Relaxed structures: Fm-3m Ca(110) on Fm-3m LiBr(110)

2 cells of Ca(110) on 2 of LiBr(110), with [1-12] along [1-1-2]; the film is strained by −2.0% and −2.0% in the plane and +1.0% along its normal. The learned potential PET-MAD placed the film on the substrate, for up to three pairs of terminations. DFT then relaxed up to 6 Å on each side of the interface, with the rest of the substrate held and the rest of the film rigid, and the same atoms of each slab alone.

The interface (Br20Ca12Li20), relaxed in r2SCAN+rVV10:
52
Lattice="3.8478 5.4416 0 -3.8478 5.4416 0 0 0 43.2" pbc="T T F"
Br -1.915 5.436 6.882
Br 1.933 5.436 6.882
Li -1.921 2.721 7.255
Li -1.921 8.163 7.255
Li -3.836 5.448 8.654
Li 0.011 5.448 8.654
Br 0.003 2.724 8.88
Br 0.003 8.165 8.88
Br -1.925 5.437 10.764
Br 1.923 5.437 10.764
Li -1.923 2.723 10.851
Li 1.925 2.723 10.851
Li 0 0 12.675
Br 0 2.721 12.675
Li 0 5.442 12.675
Br 0 8.162 12.675
Li -1.924 2.721 14.598
Li 1.924 2.721 14.598
Br -1.924 5.442 14.598
Br 1.924 5.442 14.598
Li 0 0 16.522
Br 0 2.721 16.522
Li 0 5.442 16.522
Br 0 8.162 16.522
Li -1.924 2.721 18.446
Li 1.924 2.721 18.446
Br -1.924 5.442 18.446
Br 1.924 5.442 18.446
Br 0.004 2.717 20.358
Li -3.844 5.438 20.41
Li 0.004 5.438 20.41
Br 0.004 8.159 20.358
Li -1.917 2.718 22.197
Li -1.917 8.16 22.197
Br -1.916 5.438 22.364
Br 1.932 5.438 22.364
Br 0.011 2.727 24.129
Br 0.011 8.168 24.128
Li -3.839 5.449 24.448
Li 0.016 5.449 24.449
Ca -1.909 2.745 26.457
Ca -1.908 8.158 26.457
Ca -3.831 5.452 28.417
Ca 0.021 5.452 28.417
Ca -1.903 2.732 30.392
Ca -1.903 8.172 30.392
Ca -3.828 5.452 32.371
Ca 0.019 5.452 32.371
Ca -1.911 2.725 34.317
Ca -1.911 8.166 34.317
Ca -3.838 5.445 36.254
Ca 0.009 5.445 36.254

The strained slab of Fm-3m Ca(110) alone (Ca12), relaxed in r2SCAN+rVV10:
12
Lattice="3.8478 5.4416 0 -3.8478 5.4416 0 0 0 23.04" pbc="T T F"
Ca -1.907 2.721 6.653
Ca -1.906 8.167 6.654
Ca -3.826 5.445 8.579
Ca 0.02 5.447 8.578
Ca -1.897 2.732 10.508
Ca -1.897 8.173 10.508
Ca -3.823 5.453 12.504
Ca 0.024 5.453 12.504
Ca -1.906 2.726 14.45
Ca -1.906 8.168 14.45
Ca -3.833 5.447 16.387
Ca 0.014 5.447 16.387
